Relaxed structures from a DFT study of a recoiling Ge atom in Ge (Fd-3m); bonded to 4 Ge, 144-atom cell at 0 K, 16° from pointing at a bonded neighbour, on a line that passes 0.7 Å from the Ge atom 2.4 Å ahead

They can include metastable forms, forms that only their symmetry keeps from distorting, and reference structures, such as a clean host or a free molecule. Many lattices were held, and may come from another functional. Learned potentials proposed many of the starting structures, and made any amorphous part.

A supercell after a recoil (144 Ge atoms), relaxed in r2SCAN:
144
Lattice="11.3572 -8.5179 -8.5179 11.3572 -8.5179 8.5179 -11.3572 -8.5179 -8.5179" pbc="T T T"
Ge -1.488 -15.643 -15.573
Ge 2.793 -17.058 -14.155
Ge -0.063 -14.211 -14.176
Ge 1.385 -15.609 -12.755
Ge 4.213 -18.471 -12.718
Ge -2.826 -14.171 -11.4
Ge 5.638 -17.057 -11.286
Ge 2.791 -14.202 -11.296
Ge 5.54 -11.383 -11.306
Ge -1.389 -15.721 -9.963
Ge -4.372 -12.7 -9.979
Ge 7.073 -18.468 -9.854
Ge 4.206 -15.64 -9.889
Ge 1.338 -12.758 -9.931
Ge 7.009 -12.789 -9.897
Ge -7.173 -9.93 -9.874
Ge 8.448 -22.744 -8.476
Ge 5.641 -19.899 -8.466
Ge 11.294 -19.916 -8.453
Ge 2.794 -17.065 -8.472
Ge -2.923 -14.239 -8.454
Ge 0.022 -14.222 -8.461
Ge 5.628 -14.226 -8.465
Ge 11.298 -14.217 -8.473
Ge 2.784 -11.397 -8.481
Ge 8.438 -11.381 -8.471
Ge -2.832 -11.287 -8.513
Ge 5.551 -8.558 -8.518
Ge -5.715 -8.528 -8.476
Ge -0.07 -8.514 -8.475
Ge 11.291 -8.545 -8.47
Ge 8.525 -17.065 -8.419
Ge 4.207 -12.801 -7.052
Ge 9.873 -12.806 -7.059
Ge 6.994 -9.965 -7.081
Ge 1.385 -9.931 -7.077
Ge -7.148 -7.117 -7.057
Ge 4.209 -7.113 -7.054
Ge 7.077 -21.298 -7.039
Ge 12.748 -21.312 -7.046
Ge 4.215 -18.482 -7.048
Ge 10.015 -18.434 -6.958
Ge 1.388 -15.665 -7.02
Ge 7.072 -15.637 -7.047
Ge 12.693 -15.648 -7.044
Ge -1.392 -12.717 -6.966
Ge 12.715 -9.959 -7.045
Ge -4.302 -9.937 -7.047
Ge -1.484 -7.111 -7.044
Ge 8.436 -8.546 -5.664
Ge 8.531 -19.883 -5.627
Ge 5.64 -17.053 -5.641
Ge 8.527 -14.266 -5.616
Ge 2.799 -14.217 -5.621
Ge 14.126 -14.235 -5.633
Ge -5.724 -11.369 -5.632
Ge 5.637 -11.403 -5.632
Ge 11.298 -11.394 -5.635
Ge -2.908 -8.505 -5.618
Ge 2.795 -8.533 -5.631
Ge -5.802 -5.654 -5.612
Ge -0.063 -5.697 -5.628
Ge 5.639 -5.686 -5.641
Ge 13.751 -19.717 -5.451
Ge 11.659 -17.228 -5.454
Ge -2.913 -14.224 -5.546
Ge 0.024 -11.29 -5.549
Ge 15.423 -21.22 -4.26
Ge 10.041 -21.196 -4.185
Ge 7.095 -18.448 -4.235
Ge -1.464 -15.664 -4.176
Ge 10.018 -15.723 -4.245
Ge 4.215 -15.648 -4.209
Ge -4.373 -12.805 -4.17
Ge 1.388 -12.805 -4.181
Ge 7.071 -12.831 -4.219
Ge 12.708 -12.813 -4.203
Ge 4.212 -9.971 -4.221
Ge 9.847 -9.981 -4.24
Ge -1.502 -9.932 -4.184
Ge -4.355 -7.088 -4.206
Ge 1.357 -7.124 -4.215
Ge 7.051 -7.114 -4.226
Ge -1.485 -4.283 -4.204
Ge 4.19 -4.288 -4.234
Ge 15.396 -15.723 -4.136
Ge 11.694 -19.668 -3.006
Ge 13.753 -17.243 -2.963
Ge 5.557 -19.803 -2.876
Ge 11.38 -8.619 -2.881
Ge 8.528 -17.052 -2.8
Ge 2.77 -17.044 -2.792
Ge 16.91 -14.279 -2.793
Ge -0.06 -14.209 -2.774
Ge 5.637 -14.226 -2.793
Ge 11.294 -14.227 -2.763
Ge -2.909 -11.383 -2.779
Ge 2.797 -11.371 -2.77
Ge 8.441 -11.385 -2.783
Ge 14.154 -11.4 -2.799
Ge -0.058 -8.532 -2.774
Ge 5.623 -8.533 -2.804
Ge -2.917 -5.692 -2.785
Ge 2.774 -5.694 -2.8
Ge -0.063 -2.864 -2.79
Ge 10.031 -18.501 -1.489
Ge 15.422 -18.44 -1.463
Ge 18.37 -15.651 -1.37
Ge 1.354 -15.637 -1.364
Ge 7.074 -15.643 -1.384
Ge 12.742 -15.645 -1.372
Ge -1.49 -12.795 -1.367
Ge 4.208 -12.812 -1.368
Ge 9.865 -12.797 -1.371
Ge 15.567 -12.808 -1.36
Ge 1.354 -9.964 -1.356
Ge 6.978 -9.988 -1.368
Ge 12.743 -9.988 -1.365
Ge -1.486 -7.108 -1.366
Ge 4.177 -7.146 -1.399
Ge 1.355 -4.284 -1.375
Ge -1.486 -1.453 -1.366
Ge 2.781 -14.225 0.045
Ge 11.296 -11.39 0.045
Ge 5.545 -5.694 0.046
Ge 2.771 -2.861 0.043
Ge 8.449 -14.21 0.061
Ge 14.139 -14.216 0.054
Ge 5.557 -11.382 0.1
Ge 8.441 -8.622 0.06
Ge 2.774 -8.532 0.06
Ge 7.013 -12.8 1.479
Ge 12.718 -12.801 1.47
Ge 4.039 -10.038 1.539
Ge 9.894 -9.988 1.5
Ge 4.176 -4.254 1.502
Ge 6.914 -7.225 1.577
Ge 8.435 -11.387 2.903
Ge 14.132 -11.374 2.878
Ge 11.305 -8.55 2.904
Ge 5.457 -8.643 2.98
Ge 7.005 -9.987 4.334
Ge 12.724 -9.969 4.318
Ge 8.434 -8.558 5.738
